Relaxed crystal structures

YHf2B6 (P6/mmm), relaxed in r2SCAN:
{"group": "P6/mmm", "cell": {"a": 5.527, "c": 3.595}, "sites": [["Y", "1a", 0, 0, 0], ["Hf", "2c", "1/3", "2/3", 0], ["B", "6k", 0.3384, 0, 0.5]]}

YHf2B6 (P6/mmm), relaxed in r2SCAN:
{"group": "P6/mmm", "cell": {"a": 3.177, "c": 10.861}, "sites": [["Y", "1a", 0, 0, 0], ["Hf", "2e", 0, 0, 0.3413], ["B", "4h", "1/3", "2/3", 0.1826], ["B", "2d", "1/3", "2/3", 0.5]]}
